Relaxed crystal structures

Zr2SiAs3 (P-4m2), relaxed in r2SCAN:
{"group": "P-4m2", "cell": {"a": 3.668, "c": 8.272}, "sites": [["Zr", "2g", 0, 0.5, 0.2645], ["Si", "1a", 0, 0, 0], ["As", "1b", 0.5, 0.5, 0], ["As", "2g", 0, 0.5, 0.6146]]}

Zr2Ni3Si (P63/mmc), relaxed in r2SCAN:
{"group": "P6_3/mmc", "cell": {"a": 5.001, "c": 7.748}, "sites": [["Zr", "4f", "1/3", "2/3", 0.0534], ["Ni", "6h", 0.8328, 0.6656, 0.25], ["Si", "2a", 0, 0, 0]]}

Zr2Ni3Si (P63/mmc), relaxed in PBEsol:
{"group": "P6_3/mmc", "cell": {"a": 4.971, "c": 7.713}, "sites": [["Zr", "4f", "1/3", "2/3", 0.0537], ["Ni", "6h", 0.8324, 0.6648, 0.25], ["Si", "2a", 0, 0, 0]]}

La2Pt3Si (Pmm2), relaxed in r2SCAN:
{"group": "Pmm2", "cell": {"a": 4.043, "b": 4.273, "c": 7.782}, "sites": [["La", "1a", 0, 0, 0], ["La", "1b", 0, 0.5, 0.4827], ["Pt", "1c", 0.5, 0, 0.3322], ["Pt", "1c", 0.5, 0, 0.6794], ["Pt", "1d", 0.5, 0.5, 0.117], ["Si", "1d", 0.5, 0.5, 0.8122]]}

La2Pt3Si (R-3m), relaxed in r2SCAN:
{"group": "R-3m", "cell": {"a": 5.662, "c": 12.633}, "sites": [["La", "6c", 0, 0, 0.3789], ["Pt", "9d", 0.5, 0, 0.5], ["Si", "3a", 0, 0, 0]]}

Ca2Ga3Si (Pmm2), relaxed in r2SCAN:
{"group": "Pmm2", "cell": {"a": 4.17, "b": 4.427, "c": 7.211}, "sites": [["Ca", "1a", 0, 0, 0], ["Ca", "1c", 0.5, 0, 0.4946], ["Ga", "1b", 0, 0.5, 0.3318], ["Ga", "1b", 0, 0.5, 0.6665], ["Ga", "1d", 0.5, 0.5, 0.8302], ["Si", "1d", 0.5, 0.5, 0.1612]]}
